Relaxed structures from a DFT study of Ta on Sn's site next to Zn on Sn's site in SnO2 (P42/mnm)

They can include metastable forms, forms that only their symmetry keeps from distorting, and reference structures, such as a clean host or a free molecule. Many lattices were held, and may come from another functional. Learned potentials proposed many of the starting structures, and made any amorphous part.

A supercell with the defect (80 O, 38 Sn, 1 Ta and 1 Zn atoms, charge -1), relaxed in r2SCAN:
120
Lattice="9.5191 -4.7596 -6.4013 -4.7596 -9.5191 6.4013 -9.5191 4.7596 -6.4013" pbc="T T T"
Ta 0 0 -12.693
O 0.95 -0.953 -11.373
O 1.456 -3.311 -9.616
O -1.442 -1.444 -9.629
O -3.306 1.466 -9.617
Zn 0.001 -0.001 -9.512
O -3.839 -5.7 -7.997
O -0.925 -3.847 -7.998
O 3.812 -3.827 -8.011
Sn 2.345 -2.352 -8
Sn -2.337 -2.337 -8.029
O -3.836 -0.917 -8.003
O 0.938 -0.942 -7.952
O -5.689 0.923 -8.011
O -3.328 -8.093 -6.413
O -1.465 -6.231 -6.389
O 3.299 -6.21 -6.403
Sn -0.005 -4.767 -6.399
Sn -4.752 -4.743 -6.408
Sn 4.738 -4.736 -6.404
O -3.299 -3.292 -6.426
O 1.468 -3.337 -6.389
O 6.177 -3.27 -6.41
O -6.215 -1.455 -6.404
O -1.461 -1.459 -6.386
Sn -4.758 0.005 -6.406
Sn 0 0 -6.433
O -8.042 1.412 -6.408
O -3.329 1.475 -6.388
O -5.71 -8.566 -4.974
O -0.919 -8.606 -4.82
O 3.839 -8.589 -4.799
Sn -2.394 -7.161 -4.779
Sn -7.147 -7.125 -4.808
Sn 2.38 -7.14 -4.801
Sn 7.154 -7.118 -4.779
O -3.833 -5.679 -4.817
O 0.921 -5.69 -4.799
O 5.679 -5.673 -4.82
O -5.676 -3.823 -4.8
O -0.93 -3.837 -4.801
O 3.823 -3.832 -4.79
Sn -7.139 -2.38 -4.802
Sn -2.386 -2.381 -4.809
Sn 2.368 -2.374 -4.801
O -8.602 -0.937 -4.8
O -3.84 -0.925 -4.796
O 0.919 -0.922 -4.788
O -5.685 0.913 -4.799
Sn -7.132 2.365 -4.808
O -1.454 -10.985 -3.216
Sn -0.01 -9.524 -3.204
Sn 4.768 -9.518 -3.2
O -3.317 -8.075 -3.227
O 1.452 -8.065 -3.204
O 6.211 -8.07 -3.195
O -6.216 -6.208 -3.215
O -1.451 -6.209 -3.195
O 3.308 -6.214 -3.204
Sn -9.516 -4.766 -3.196
Sn -4.757 -4.769 -3.205
Sn -0.008 -4.761 -3.2
Sn 4.77 -4.755 -3.205
O -8.062 -3.307 -3.2
O -3.306 -3.305 -3.202
O 1.441 -3.298 -3.195
O -10.973 -1.455 -3.201
O -6.217 -1.453 -3.2
O -1.46 -1.454 -3.193
Sn -9.521 0.009 -3.204
Sn -4.762 0.006 -3.196
Sn 0 0 -3.188
O -3.294 1.45 -3.193
Sn 2.391 -11.9 -1.596
O 0.929 -10.443 -1.61
O -5.697 -8.578 -1.551
O -0.923 -8.602 -1.601
O 3.833 -8.592 -1.607
Sn -7.104 -7.168 -1.599
Sn -2.422 -7.182 -1.628
Sn 2.38 -7.139 -1.605
O -8.572 -5.692 -1.609
O -3.834 -5.673 -1.597
O 0.927 -5.687 -1.607
O -10.443 -3.845 -1.592
O -5.674 -3.824 -1.604
O -0.92 -3.819 -1.596
Sn -11.892 -2.381 -1.598
Sn -7.139 -2.38 -1.602
Sn -2.387 -2.379 -1.598
Sn 2.369 -2.379 -1.596
O -8.604 -0.936 -1.603
O -3.836 -0.915 -1.592
O 0.904 -0.907 -1.548
O -1.43 -10.995 0.013
O 3.283 -10.931 -0.007
Sn -0.001 -9.524 -0.004
O -3.299 -8.061 0.015
O 1.455 -8.064 -0.003
O -10.937 -6.249 -0.009
O -6.228 -6.183 0.013
O -1.461 -6.227 -0.025
Sn -9.497 -4.783 -0.003
Sn -4.755 -4.753 0.002
Sn -0.007 -4.777 -0.006
O -8.058 -3.309 -0.002
O -3.294 -3.289 0.013
O -1.431 -1.427 -0.011
O 0.925 -10.432 1.602
O -5.679 -8.597 1.613
O -0.919 -8.594 1.605
Sn -7.127 -7.145 1.601
Sn -2.374 -7.138 1.593
O -8.582 -5.688 1.611
O -3.829 -5.682 1.6
O -0.926 -3.841 1.585
O -1.465 -10.969 3.208
O -3.299 -8.065 3.209
O -6.2 -6.221 3.206
O -5.664 -8.612 4.853
